Relaxed point defects in TmSbO4 (P-1)

Each is one defect in a periodic cell, named by the atoms that it adds and removes. Nearby atoms may have rearranged, and its site needn't be the most stable one. Unless it was free, the lattice is the bulk crystal's, which may come from another functional.

One Tm vacancy (O64Sb16Tm15, charge -3), loosely relaxed in r2SCAN:
95
Lattice="-10.5593 -0.0061 -0.0395 -5.063 -6.3043 7.4191 -4.9715 8.5233 7.4166" pbc="T T T"
O -7.319 -0.254 1.255
O -2.06 -0.257 1.327
O -10.501 1.227 2.421
O -5.225 1.216 2.431
Tm -3.835 -0.475 2.736
Tm -9.072 -0.433 2.701
O -10.701 -1.971 2.846
O -5.433 -2.018 2.869
O -7.783 1.74 2.881
O -2.465 1.793 2.905
O -13.07 -0.651 4.465
O -7.812 -0.634 4.493
O -10.095 3.05 4.514
O -4.848 3.004 4.513
Tm -6.492 1.549 4.664
Tm -11.753 1.583 4.651
Tm -6.35 5.331 4.721
Tm -11.522 -2.164 4.849
Tm -11.424 5.29 4.81
Tm -6.257 -2.165 4.863
O -10.351 -0.107 4.943
O -5.057 -0.13 4.908
O -12.831 -3.846 5.061
O -12.78 3.608 5.074
O -7.558 -3.811 5.165
O -7.45 3.553 5.164
O -13.525 1.367 6.05
Sb -14.393 -4.259 6.13
O -4.393 -2.351 6.063
O -9.701 -2.298 6.14
Sb -14.159 -0.498 6.147
O -8.229 1.365 6.129
Sb -14.351 3.201 6.143
O -9.609 5.085 6.107
O -4.447 5.083 6.061
Sb -14.154 6.893 6.117
Sb -9.123 -4.189 6.222
Sb -8.887 -0.477 6.196
Sb -9.038 3.197 6.197
Sb -8.87 6.962 6.169
O -10.83 -4.963 6.914
O -5.536 -5.043 6.918
O -12.457 -1.272 6.895
O -7.152 -1.222 6.876
O -10.763 2.436 6.878
O -12.479 6.114 6.898
O -7.145 6.195 6.92
O -5.459 2.401 6.952
O -15.116 -0.311 7.798
O -15.075 7.19 7.847
O -13.501 -3.964 7.89
O -9.831 -0.205 7.886
O -13.453 3.448 7.889
O -8.129 3.453 7.938
O -9.757 7.174 7.946
O -8.211 -3.939 7.959
O -16.205 -2.912 8.503
Sb -11.759 -4.679 8.621
Sb -6.466 -4.705 8.632
O -10.893 -2.866 8.597
Sb -6.208 -0.984 8.638
O -12.331 0.837 8.647
Sb -11.727 2.667 8.611
O -10.877 4.541 8.568
O -16.157 4.566 8.575
Sb -11.503 6.417 8.593
Sb -6.221 6.435 8.632
Sb -11.563 -0.944 8.668
O -7.016 0.845 8.713
Sb -6.387 2.709 8.674
O -7.811 -1.373 9.642
O -13.038 6.078 9.72
O -10.195 2.304 9.768
O -7.744 6.023 9.762
Tm -9.117 -3.012 9.944
Tm -14.417 -2.947 9.91
O -12.829 -1.581 9.938
Tm -14.345 4.338 9.932
Tm -9.111 4.346 9.922
O -15.599 2.485 9.979
Tm -8.79 0.671 10.11
O -15.757 -1.095 10.256
O -10.335 -0.887 10.273
O -7.579 2.835 10.318
O -12.601 3.153 10.288
O -18.126 0.409 11.87
O -9.914 4.156 11.934
O -12.821 0.611 11.992
Tm -16.741 2.674 12.002
O -15.16 4.258 11.959
Tm -11.599 2.628 12.098
O -10.104 1.016 12.334
O -15.567 1.017 12.649
O -18.544 2.449 13.474
O -13.3 2.528 13.61

One Tm vacancy (O64Sb16Tm15, charge -2, atomic moments summing to 0.8 μB), loosely relaxed in r2SCAN:
95
Lattice="-10.5593 -0.0061 -0.0395 -5.063 -6.3043 7.4191 -4.9715 8.5233 7.4166" pbc="T T T"
O -7.328 -0.26 1.264
O -2.065 -0.262 1.309
O -10.506 1.222 2.414
O -5.227 1.229 2.429
Tm -3.832 -0.47 2.734
Tm -9.083 -0.448 2.704
O -10.708 -1.977 2.845
O -5.43 -2.015 2.864
O -7.783 1.759 2.883
O -2.474 1.778 2.901
O -13.069 -0.658 4.469
O -7.806 -0.635 4.488
O -10.111 3.046 4.513
O -4.861 3.038 4.515
Tm -11.763 1.57 4.652
Tm -6.489 1.551 4.669
Tm -11.438 5.285 4.805
Tm -6.286 5.298 4.771
Tm -11.517 -2.172 4.853
Tm -6.252 -2.167 4.856
O -10.35 -0.114 4.94
O -5.058 -0.127 4.906
O -12.837 -3.845 5.054
O -12.785 3.601 5.068
O -7.468 3.56 5.144
O -7.556 -3.811 5.158
Sb -14.393 -4.255 6.13
O -4.395 -2.348 6.074
Sb -14.162 -0.498 6.141
O -13.528 1.365 6.053
O -8.229 1.365 6.123
O -9.624 5.081 6.106
O -4.423 5.087 6.085
Sb -14.143 6.905 6.128
Sb -9.118 -4.194 6.211
O -9.706 -2.3 6.166
Sb -8.879 -0.48 6.184
Sb -14.346 3.198 6.15
Sb -9.046 3.192 6.194
Sb -8.879 6.95 6.178
O -5.538 -5.036 6.914
O -10.829 -4.945 6.921
O -12.453 -1.263 6.903
O -7.154 -1.231 6.878
O -10.768 2.425 6.884
O -5.466 2.404 6.941
O -12.459 6.128 6.89
O -7.143 6.194 6.9
O -15.11 -0.305 7.8
O -13.503 -3.96 7.894
O -9.793 -0.199 7.892
O -13.449 3.449 7.891
O -8.132 3.451 7.929
O -15.074 7.195 7.853
O -9.772 7.186 7.934
O -8.221 -3.944 7.955
O -16.218 -2.914 8.515
Sb -11.768 -4.696 8.622
Sb -6.477 -4.713 8.624
Sb -6.202 -0.98 8.62
Sb -11.525 -0.902 8.636
Sb -11.727 2.679 8.615
O -10.876 4.54 8.573
O -16.164 4.566 8.565
Sb -11.505 6.414 8.599
Sb -6.219 6.434 8.629
O -10.961 -2.844 8.662
O -12.341 0.84 8.656
O -7.013 0.84 8.713
Sb -6.391 2.709 8.666
O -7.765 -1.373 9.699
O -7.753 6.029 9.74
O -13.041 6.07 9.719
O -10.204 2.303 9.78
Tm -14.452 -3.005 9.909
O -12.849 -1.529 9.947
Tm -14.352 4.334 9.931
Tm -9.106 4.351 9.921
Tm -9.111 -3.015 9.95
O -15.604 2.485 9.972
Tm -8.782 0.687 10.122
O -15.711 -1.1 10.241
O -10.345 -0.882 10.269
O -7.584 2.83 10.31
O -12.612 3.138 10.293
O -18.12 0.423 11.878
O -9.915 4.164 11.933
O -12.8 0.565 11.992
Tm -16.748 2.676 11.99
O -15.164 4.259 11.96
Tm -11.577 2.642 12.089
O -10.101 1.01 12.343
O -15.539 1.009 12.6
O -18.54 2.458 13.48
O -13.298 2.512 13.583

One Sb vacancy (O64Sb15Tm16, charge -5), loosely relaxed in r2SCAN:
95
Lattice="-10.5593 -0.0061 -0.0395 -5.063 -6.3043 7.4191 -4.9715 8.5233 7.4166" pbc="T T T"
O -7.295 -0.325 1.16
O -1.989 -0.235 1.329
O -5.125 1.195 2.33
O -10.384 1.16 2.392
Tm -9.013 -0.489 2.692
Tm -3.769 -0.455 2.738
Tm -9.089 3.186 2.819
O -10.675 -1.978 2.862
O -5.401 -1.997 2.853
O -7.725 1.454 2.851
O -2.441 1.752 2.955
O -10.529 3.272 4.229
O -7.548 3.533 4.396
O -7.851 -0.797 4.506
O -13.118 -0.722 4.496
O -4.911 3.062 4.559
Tm -6.653 1.646 4.79
Tm -6.219 -2.162 4.868
Tm -11.48 -2.126 4.876
O -5.097 -0.131 4.926
Tm -11.658 1.695 4.85
Tm -11.337 5.129 4.907
Tm -6.367 5.129 4.888
O -10.346 -0.132 4.984
O -12.797 -3.814 5.109
O -7.53 -3.846 5.063
O -12.928 3.653 5.064
O -13.612 1.373 6.075
O -9.571 5.206 6.09
Sb -14.115 6.878 6.123
Sb -14.36 -4.238 6.168
Sb -9.051 -4.211 6.196
O -9.677 -2.333 6.204
O -4.407 -2.338 6.178
Sb -14.195 -0.486 6.153
Sb -8.852 -0.448 6.234
O -8.123 1.274 6.229
Sb -14.396 3.206 6.183
O -4.468 5.102 6.161
Sb -8.845 6.927 6.153
O -11.056 2.328 6.826
O -10.771 -4.976 6.887
O -7.136 -1.341 6.929
O -12.438 -1.22 6.869
O -5.557 2.492 6.915
O -12.392 6.111 6.867
O -7.045 6.281 6.869
O -5.508 -4.945 6.96
O -15.169 -0.162 7.82
O -13.418 -3.995 7.9
O -8.141 -3.966 7.946
O -9.865 -0.259 7.947
O -13.526 3.457 7.937
O -15.013 7.195 7.862
O -9.753 7.267 7.913
O -8.044 3.631 8.041
Sb -11.717 2.669 8.528
Sb -11.714 -4.77 8.598
Sb -6.515 2.728 8.633
Sb -11.438 6.4 8.575
Sb -6.181 6.445 8.627
Sb -6.383 -4.662 8.726
O -10.995 -2.895 8.743
O -16.126 -2.849 8.721
Sb -11.586 -0.978 8.653
Sb -6.251 -0.987 8.675
O -10.911 4.516 8.656
O -16.12 4.577 8.655
O -12.394 0.833 8.757
O -7.087 0.834 8.752
O -13.244 -1.303 9.566
O -7.855 -1.398 9.69
O -12.993 6.026 9.676
O -7.726 6.065 9.737
O -10.277 2.309 9.84
O -15.575 2.396 9.831
Tm -9.034 4.324 9.829
Tm -14.343 4.386 9.92
Tm -9.109 -3.075 10.021
Tm -14.148 0.716 10.149
Tm -8.834 0.648 10.179
O -10.511 -0.877 10.34
O -15.817 -0.647 10.278
O -12.788 2.884 10.267
O -7.573 2.772 10.431
O -18.092 0.379 11.907
O -12.781 0.522 11.872
O -15.145 4.238 11.94
O -9.852 4.184 11.942
Tm -11.493 2.635 12.018
Tm -16.778 2.675 12.05
O -10.048 1.038 12.335
O -15.318 1.14 12.294
O -18.521 2.454 13.5
O -13.222 2.489 13.526

One Sb vacancy (O64Sb15Tm16, charge -4, atomic moments summing to 0.8 μB), loosely relaxed in r2SCAN:
95
Lattice="-10.5593 -0.0061 -0.0395 -5.063 -6.3043 7.4191 -4.9715 8.5233 7.4166" pbc="T T T"
O -7.285 -0.295 1.22
O -1.994 -0.253 1.31
O -10.381 1.159 2.346
O -5.117 1.192 2.349
Tm -9.023 -0.474 2.712
Tm -3.751 -0.46 2.736
O -10.666 -1.973 2.861
O -5.39 -1.994 2.854
O -7.704 1.595 2.885
O -2.435 1.716 2.943
O -10.546 3.233 4.234
O -13.113 -0.713 4.509
O -7.809 -0.721 4.507
O -7.694 3.549 4.542
O -5.055 3.104 4.561
Tm -6.638 1.52 4.841
Tm -11.691 1.658 4.849
Tm -6.219 -2.167 4.864
Tm -11.48 -2.135 4.871
Tm -11.347 5.1 4.91
Tm -6.325 5.235 4.903
O -10.329 -0.128 4.962
O -5.098 -0.138 4.955
O -13.017 3.635 4.964
O -12.789 -3.818 5.11
O -7.535 -3.839 5.062
O -9.431 5.149 5.928
O -13.641 1.377 6.061
Sb -14.105 6.885 6.127
Sb -8.831 6.926 6.135
Sb -14.356 -4.241 6.161
Sb -9.055 -4.208 6.198
O -9.668 -2.319 6.187
O -4.406 -2.341 6.174
Sb -14.187 -0.496 6.17
Sb -8.856 -0.441 6.238
Sb -14.431 3.207 6.172
O -4.472 5.11 6.162
O -8.132 1.292 6.26
O -11.099 2.359 6.801
O -10.769 -4.971 6.903
O -5.509 -4.956 6.939
O -7.133 -1.326 6.919
O -12.432 -1.223 6.887
O -5.563 2.458 6.92
O -12.38 6.12 6.873
O -7.033 6.286 6.862
O -13.415 -3.984 7.899
O -8.144 -3.961 7.945
O -15.135 -0.199 7.858
O -9.863 -0.234 7.944
O -13.534 3.469 7.912
O -15.002 7.187 7.867
O -9.754 7.202 7.882
O -8.033 3.634 8.034
Sb -11.728 2.674 8.522
Sb -11.7 -4.737 8.617
Sb -6.511 2.73 8.643
O -10.911 4.525 8.628
O -16.109 4.569 8.648
Sb -11.449 6.41 8.595
Sb -6.171 6.436 8.626
Sb -6.401 -4.687 8.693
O -16.151 -2.864 8.694
Sb -11.562 -0.972 8.663
Sb -6.258 -0.99 8.672
O -12.404 0.825 8.75
O -10.946 -2.878 8.754
O -7.068 0.831 8.76
O -7.858 -1.396 9.681
O -13.159 -1.346 9.671
O -12.992 6.039 9.707
O -7.71 6.06 9.744
O -10.279 2.312 9.826
O -15.57 2.386 9.838
Tm -9.037 4.328 9.818
Tm -14.339 4.387 9.923
Tm -14.296 -3.11 10.128
Tm -9.076 -3.083 10.076
Tm -14.151 0.699 10.148
Tm -8.824 0.66 10.174
O -15.793 -0.716 10.279
O -12.787 2.893 10.252
O -10.494 -0.856 10.353
O -7.571 2.771 10.432
O -18.09 0.366 11.909
O -12.758 0.572 11.858
O -15.146 4.235 11.943
O -9.844 4.186 11.933
Tm -11.493 2.65 12.011
Tm -16.773 2.672 12.054
O -10.053 1.033 12.347
O -15.333 1.103 12.304
O -18.512 2.453 13.506
O -13.229 2.492 13.526

One interstitial O atom (O65Sb16Tm16, charge -2), loosely relaxed in r2SCAN:
97
Lattice="-10.5593 -0.0061 -0.0395 -5.063 -6.3043 7.4191 -4.9715 8.5233 7.4166" pbc="T T T"
O -7.349 -0.278 1.286
O -2.059 -0.242 1.335
O -5.21 1.206 2.43
O -10.475 1.258 2.392
O -10.676 -1.973 2.821
Tm -9.089 -0.406 2.769
Tm -3.819 -0.438 2.843
O -5.436 -2.008 2.877
O -7.75 1.769 2.904
O -2.478 1.8 2.926
O -13.075 -0.59 4.51
O -7.773 -0.614 4.53
O -4.842 2.997 4.517
O -10.142 3.098 4.489
Tm -11.798 1.524 4.696
Tm -6.477 1.496 4.735
Tm -6.326 5.254 4.727
Tm -11.569 -2.134 4.799
O -10.279 -0.084 4.825
Tm -11.492 5.238 4.79
Tm -6.238 -2.125 4.905
O -4.989 -0.163 4.951
O -12.832 -3.841 5.111
O -7.561 -3.821 5.117
O -12.778 3.567 5.119
O -7.456 3.517 5.213
O -4.403 -2.35 6.149
O -9.733 -2.334 6.064
O -9.647 5.098 6.088
O -4.408 5.078 6.077
Sb -14.159 6.891 6.127
Sb -14.397 -4.246 6.172
Sb -9.125 -4.201 6.19
Sb -8.952 -0.492 6.211
O -13.535 1.364 6.19
O -8.268 1.351 6.161
Sb -14.361 3.185 6.16
Sb -9.067 3.186 6.179
Sb -8.875 6.953 6.201
Sb -14.122 -0.536 6.368
O -12.083 -1.029 6.654
O -10.824 -5.007 6.913
O -5.561 -4.988 6.931
O -7.296 -1.332 6.928
O -10.782 2.414 6.905
O -5.544 2.545 6.912
O -12.419 6.167 6.869
O -7.159 6.188 6.91
O -15.617 0.094 7.559
O -15.092 7.18 7.833
O -13.486 -4.02 7.912
O -8.228 -3.937 7.946
O -9.85 -0.266 7.939
O -13.447 3.477 7.914
O -9.811 7.185 7.908
O -8.199 3.469 7.953
O -13.752 -1.204 8.299
Sb -11.755 -4.737 8.637
O -11.003 -2.898 8.634
O -16.23 -2.847 8.612
Sb -11.697 -1.034 8.63
Sb -6.315 -0.948 8.612
Sb -11.709 2.72 8.623
Sb -6.453 2.697 8.642
O -10.891 4.549 8.62
Sb -11.518 6.427 8.623
Sb -6.229 6.452 8.639
Sb -6.476 -4.676 8.663
O -16.207 4.547 8.658
O -12.311 0.865 8.793
O -7.191 0.875 8.767
O -13.049 6.047 9.728
Tm -14.322 -2.913 9.85
O -7.737 -1.384 9.831
O -15.51 2.294 9.81
O -7.735 6.068 9.802
Tm -9.155 -3.002 9.933
O -10.231 2.365 9.854
Tm -14.377 4.376 9.921
Tm -9.079 4.392 9.954
Tm -14.079 0.598 10.125
O -10.334 -0.956 10.25
O -15.684 -0.868 10.217
Tm -8.898 0.633 10.151
O -12.764 2.937 10.305
O -7.476 2.945 10.342
O -12.744 -1.405 10.358
O -18.112 0.468 11.884
O -15.169 4.151 11.923
O -12.834 0.616 11.959
O -9.893 4.182 11.956
Tm -16.807 2.657 12.078
Tm -11.545 2.677 12.112
O -10.113 0.998 12.331
O -15.4 0.987 12.366
O -18.57 2.451 13.505
O -13.287 2.507 13.594

One interstitial O atom (O65Sb16Tm16, charge -1, atomic moments summing to 0.9 μB), loosely relaxed in r2SCAN:
97
Lattice="-10.5593 -0.0061 -0.0395 -5.063 -6.3043 7.4191 -4.9715 8.5233 7.4166" pbc="T T T"
O -7.345 -0.265 1.278
O -2.057 -0.257 1.323
O -10.477 1.256 2.399
O -5.22 1.195 2.458
Tm -9.092 -0.423 2.742
O -10.689 -1.98 2.836
Tm -3.802 -0.446 2.829
O -5.427 -1.999 2.876
O -2.479 1.749 2.93
O -7.763 1.776 2.886
O -13.069 -0.633 4.546
O -7.779 -0.619 4.509
O -4.863 3.025 4.528
O -10.151 3.107 4.488
Tm -11.778 1.547 4.686
Tm -6.484 1.516 4.693
Tm -6.286 5.252 4.746
Tm -11.535 -2.165 4.832
Tm -11.495 5.248 4.824
Tm -6.239 -2.141 4.89
O -10.313 -0.102 4.876
O -5.008 -0.146 4.964
O -12.844 -3.842 5.084
O -7.564 -3.829 5.1
O -7.488 3.549 5.148
O -12.801 3.567 5.092
O -9.704 -2.329 6.101
O -8.258 1.364 6.129
O -9.658 5.092 6.115
O -4.41 5.086 6.099
Sb -14.391 -4.235 6.171
Sb -9.113 -4.213 6.193
O -4.414 -2.338 6.151
Sb -8.912 -0.488 6.184
O -13.525 1.36 6.178
Sb -14.364 3.188 6.165
Sb -9.064 3.194 6.174
Sb -14.155 6.905 6.153
Sb -8.867 6.939 6.192
Sb -14.132 -0.526 6.303
O -12.196 -1.179 6.794
O -10.818 -4.995 6.914
O -5.544 -4.985 6.937
O -7.255 -1.309 6.919
O -10.78 2.423 6.898
O -5.548 2.52 6.909
O -12.424 6.158 6.882
O -7.141 6.184 6.895
O -15.609 0.131 7.605
O -8.214 -3.959 7.948
O -13.459 -3.947 7.902
O -9.799 -0.221 7.914
O -13.449 3.459 7.913
O -8.191 3.468 7.942
O -15.083 7.185 7.861
O -9.8 7.189 7.904
O -14.074 -1.043 8.302
Sb -11.742 -4.72 8.637
O -16.261 -2.855 8.633
Sb -11.504 -1.005 8.646
Sb -6.335 -0.96 8.643
Sb -11.706 2.711 8.618
Sb -6.456 2.7 8.642
O -10.902 4.545 8.643
Sb -11.507 6.436 8.623
Sb -6.227 6.44 8.638
Sb -6.474 -4.701 8.655
O -10.91 -2.902 8.651
O -7.187 0.873 8.745
O -16.2 4.539 8.659
O -12.285 0.833 8.756
O -13.042 6.049 9.728
O -7.767 -1.371 9.836
O -15.528 2.303 9.826
O -7.744 6.062 9.78
Tm -14.365 -2.939 9.853
O -10.246 2.361 9.871
Tm -14.368 4.376 9.928
Tm -9.108 -3.038 9.971
Tm -9.082 4.393 9.958
O -12.741 -1.441 10.136
Tm -14.087 0.625 10.087
O -15.716 -0.852 10.243
Tm -8.848 0.685 10.186
O -10.301 -0.915 10.276
O -12.791 2.881 10.293
O -7.503 2.908 10.34
O -18.107 0.479 11.91
O -12.853 0.535 11.925
O -15.176 4.178 11.932
O -9.902 4.195 11.96
Tm -16.802 2.658 12.08
Tm -11.534 2.672 12.091
O -15.404 0.99 12.383
O -10.11 1.005 12.355
O -18.562 2.465 13.524
O -13.275 2.491 13.561

One interstitial Tm atom (O64Sb16Tm17, charge +3), loosely relaxed in r2SCAN:
97
Lattice="-10.5593 -0.0061 -0.0395 -5.063 -6.3043 7.4191 -4.9715 8.5233 7.4166" pbc="T T T"
Tm -9.335 0.427 0.679
O -7.344 -0.224 1.244
O -2.024 -0.22 1.281
O -10.447 1.134 2.35
O -5.192 1.242 2.49
O -10.728 -1.946 2.839
Tm -3.798 -0.437 2.788
O -7.811 1.693 2.793
O -5.451 -1.94 2.855
O -2.463 1.781 2.958
Tm -9.058 -0.574 3.213
O -13.04 -0.602 4.527
O -10.232 3.089 4.522
O -4.933 3.069 4.543
O -7.683 -0.577 4.695
Tm -6.499 1.556 4.694
Tm -11.806 1.563 4.756
Tm -11.474 5.227 4.842
Tm -6.309 5.246 4.808
O -12.796 -3.821 4.891
Tm -11.498 -2.128 4.896
Tm -6.222 -2.15 4.871
O -10.275 -0.106 5.013
O -5.03 -0.084 4.967
O -12.867 3.598 5.044
O -7.627 3.551 4.96
O -7.516 -3.831 5.114
Sb -14.349 -4.073 5.918
Sb -14.148 6.793 5.967
O -9.642 -2.285 6.134
O -9.662 5.105 6.126
O -4.464 5.06 6.081
Sb -9.085 -4.199 6.164
O -4.411 -2.265 6.152
Sb -14.152 -0.436 6.2
O -13.519 1.405 6.166
O -8.253 1.4 6.165
Sb -14.392 3.193 6.158
Sb -9.095 3.208 6.179
Sb -8.875 6.961 6.185
Sb -8.834 -0.463 6.354
O -10.808 -4.941 6.882
O -12.437 -1.248 6.91
O -10.811 2.437 6.887
O -5.532 2.429 6.915
O -12.458 6.195 6.858
O -7.156 6.189 6.883
O -5.423 -4.915 6.989
O -7.133 -1.294 6.982
O -15.116 7.059 7.716
O -13.419 -3.964 7.755
O -15.078 -0.22 7.916
O -13.485 3.504 7.892
O -8.167 3.5 7.894
O -9.835 7.234 7.881
O -8.246 -3.911 7.952
O -9.834 -0.151 7.977
Sb -11.62 -4.655 8.626
Sb -11.763 2.719 8.588
Sb -6.461 2.709 8.623
O -16.22 4.549 8.637
O -10.964 4.564 8.623
Sb -11.518 6.447 8.611
Sb -6.279 6.424 8.63
Sb -6.567 -4.621 8.677
O -16.188 -2.885 8.726
O -10.903 -2.832 8.671
Sb -6.224 -0.964 8.695
Sb -11.545 -0.949 8.657
O -7.073 0.845 8.678
O -12.38 0.854 8.683
O -7.807 6.091 9.731
O -13.032 -1.342 9.808
O -7.765 -1.339 9.782
O -10.297 2.366 9.827
Tm -9.106 4.385 9.848
O -13.049 6.132 9.792
O -15.576 2.36 9.867
Tm -14.382 4.399 9.893
Tm -14.358 -2.959 10.047
Tm -9.098 -2.967 10.037
Tm -14.119 0.709 10.14
Tm -8.857 0.701 10.089
O -15.668 -0.877 10.297
O -10.418 -0.885 10.299
O -12.846 2.879 10.272
O -7.574 2.852 10.282
O -18.064 0.474 11.814
O -12.841 0.533 11.918
O -15.153 4.238 11.921
O -9.947 4.256 11.869
Tm -11.563 2.645 12.011
Tm -16.757 2.654 11.967
O -15.387 1.008 12.348
O -10.103 0.995 12.263
O -18.648 2.486 13.449
O -13.255 2.506 13.552

One interstitial Tm atom (O64Sb16Tm17, charge +2, atomic moments summing to 0.9 μB), loosely relaxed in r2SCAN:
97
Lattice="-10.5593 -0.0061 -0.0395 -5.063 -6.3043 7.4191 -4.9715 8.5233 7.4166" pbc="T T T"
Tm -9.42 0.55 0.467
O -7.433 -0.21 1.26
O -2.071 -0.247 1.354
O -10.429 1.135 2.28
O -5.176 1.241 2.48
O -10.721 -1.942 2.847
Tm -3.817 -0.447 2.804
O -5.48 -1.889 2.851
O -7.768 1.715 2.915
O -2.447 1.808 2.968
Tm -9.04 -0.526 3.102
O -13.028 -0.576 4.523
O -10.191 3.081 4.514
O -4.914 3.073 4.561
O -7.714 -0.572 4.663
Tm -6.498 1.569 4.734
O -12.791 -3.791 4.753
Tm -11.791 1.571 4.752
Tm -11.441 5.198 4.838
Tm -6.292 5.27 4.819
Tm -11.483 -2.099 4.881
Tm -6.266 -2.145 4.851
O -10.275 -0.084 4.982
O -5.021 -0.039 4.954
O -7.576 3.578 5.045
O -7.572 -3.812 5.118
O -12.851 3.601 5.059
Sb -14.329 -4 5.82
Sb -14.105 6.761 5.974
O -9.67 -2.274 6.149
O -4.418 -2.195 6.078
O -4.469 5.052 6.122
Sb -9.125 -4.192 6.19
Sb -14.149 -0.408 6.189
O -13.491 1.417 6.181
O -8.249 1.399 6.188
Sb -14.377 3.195 6.173
Sb -9.08 3.206 6.191
O -9.652 5.099 6.155
Sb -8.881 6.956 6.2
Sb -8.846 -0.461 6.321
O -5.715 -5.052 6.949
O -10.848 -4.922 6.901
O -7.132 -1.279 6.945
O -12.438 -1.235 6.905
O -5.502 2.414 6.938
O -10.809 2.458 6.892
O -12.43 6.124 6.865
O -7.146 6.209 6.896
O -15.077 7.063 7.756
O -13.34 -3.887 7.924
O -15.066 -0.224 7.914
O -13.479 3.495 7.915
O -8.15 3.487 7.908
O -9.866 7.252 7.874
O -8.305 -3.903 7.977
O -9.837 -0.146 7.959
Sb -11.75 2.719 8.613
Sb -6.444 2.696 8.634
Sb -6.268 6.431 8.648
Sb -11.538 6.459 8.616
Sb -11.651 -4.647 8.675
Sb -6.62 -4.648 8.659
O -16.187 -2.912 8.653
O -10.88 -2.823 8.688
Sb -11.537 -0.957 8.658
Sb -6.216 -0.989 8.665
O -7.047 0.829 8.679
O -12.372 0.852 8.697
O -16.218 4.543 8.667
O -10.959 4.57 8.657
O -7.769 -1.368 9.724
O -7.823 6.074 9.716
O -13.019 -1.346 9.827
O -10.269 2.346 9.817
Tm -9.089 4.361 9.839
O -13.042 6.112 9.811
O -15.557 2.347 9.875
Tm -14.368 4.394 9.923
Tm -14.349 -2.989 9.988
Tm -9.106 -2.968 10.04
Tm -14.11 0.69 10.15
Tm -8.836 0.683 10.079
O -15.664 -0.913 10.275
O -10.406 -0.879 10.305
O -7.568 2.809 10.289
O -12.824 2.877 10.3
O -18.073 0.355 11.784
O -10.01 4.303 11.811
O -12.841 0.537 11.937
O -15.169 4.235 11.934
Tm -16.741 2.643 11.97
Tm -11.562 2.664 12.09
O -15.386 0.978 12.34
O -10.087 0.996 12.297
O -18.507 2.357 13.402
O -13.306 2.509 13.562

One interstitial Sb atom (O64Sb17Tm16, charge +5), loosely relaxed in r2SCAN:
97
Lattice="-10.5593 -0.0061 -0.0395 -5.063 -6.3043 7.4191 -4.9715 8.5233 7.4166" pbc="T T T"
O -2.049 -0.33 1.268
O -7.377 -0.279 1.377
O -10.417 1.188 2.322
O -5.166 1.187 2.335
Tm -9.144 -0.581 2.73
Tm -3.781 -0.506 2.744
O -10.682 -2.088 2.857
O -5.391 -2.037 2.866
O -2.381 1.572 2.885
O -7.574 2.034 3.003
Sb -6.663 3.731 3.3
O -5.097 3.037 4.293
O -13.032 -0.671 4.522
O -7.757 -0.601 4.488
O -10.142 3.065 4.469
Tm -11.769 1.46 4.667
O -12.985 3.511 4.789
Tm -11.544 5.246 4.8
Tm -11.506 -2.234 4.851
Tm -6.19 -2.231 4.861
O -10.324 -0.17 4.909
O -4.994 -0.238 4.908
O -12.857 -3.853 5.034
Tm -6.441 1.236 4.953
O -7.563 -3.815 5.08
O -7.455 3.824 5.075
Tm -6.156 5.689 5.332
O -13.567 1.356 6.051
O -8.304 1.43 6.076
O -9.705 5.107 6.075
O -4.244 5.093 6.108
Sb -14.349 -4.243 6.171
Sb -9.085 -4.204 6.17
Sb -14.135 -0.546 6.172
Sb -8.879 -0.491 6.162
Sb -14.31 3.191 6.171
Sb -9.148 3.228 6.174
Sb -14.02 6.979 6.231
Sb -8.948 6.982 6.188
O -4.398 -2.357 6.265
O -9.708 -2.308 6.267
O -10.825 -4.929 6.832
O -7.107 -1.126 6.828
O -5.494 2.421 6.804
O -5.493 -5.031 6.886
O -12.394 -1.293 6.872
O -10.854 2.436 6.86
O -12.344 6.165 6.889
O -7.277 6.2 7.02
O -8.155 3.487 7.845
O -8.177 -3.999 7.923
O -15.071 -0.234 7.879
O -9.767 -0.119 7.931
O -13.415 3.47 7.868
O -15.068 7.138 7.891
O -9.846 7.251 7.898
O -13.402 -3.965 7.961
Sb -11.693 -4.835 8.53
Sb -11.481 -0.816 8.481
O -16.17 4.522 8.504
Sb -6.449 -4.825 8.557
O -16.412 -2.903 8.623
Sb -6.27 -0.94 8.606
O -7.064 0.878 8.632
Sb -11.715 2.729 8.625
Sb -6.44 2.724 8.578
O -10.866 4.52 8.628
O -12.418 0.851 8.67
Sb -11.481 6.4 8.653
Sb -6.227 6.401 8.69
O -10.905 -2.803 8.876
O -13.03 -1.509 9.694
O -7.833 -1.26 9.721
O -13.014 6.005 9.739
Tm -14.649 -3.071 9.794
O -15.545 2.35 9.793
O -7.719 6.014 9.824
O -10.277 2.302 9.87
Tm -14.369 4.371 9.906
Tm -8.746 -3.151 9.976
Tm -9.076 4.381 9.964
O -15.703 -0.939 10.225
Tm -14.161 0.734 10.182
Tm -8.748 0.769 10.178
O -12.824 2.846 10.275
O -7.537 2.827 10.262
O -10.687 -0.848 10.456
O -18.091 0.515 11.919
O -15.162 4.233 11.926
O -12.846 0.529 11.955
Tm -16.79 2.691 12.016
O -9.889 4.231 11.965
Tm -11.528 2.733 12.069
O -15.404 0.991 12.28
O -10.024 1.132 12.481
O -13.283 2.497 13.542
O -18.426 2.503 13.612
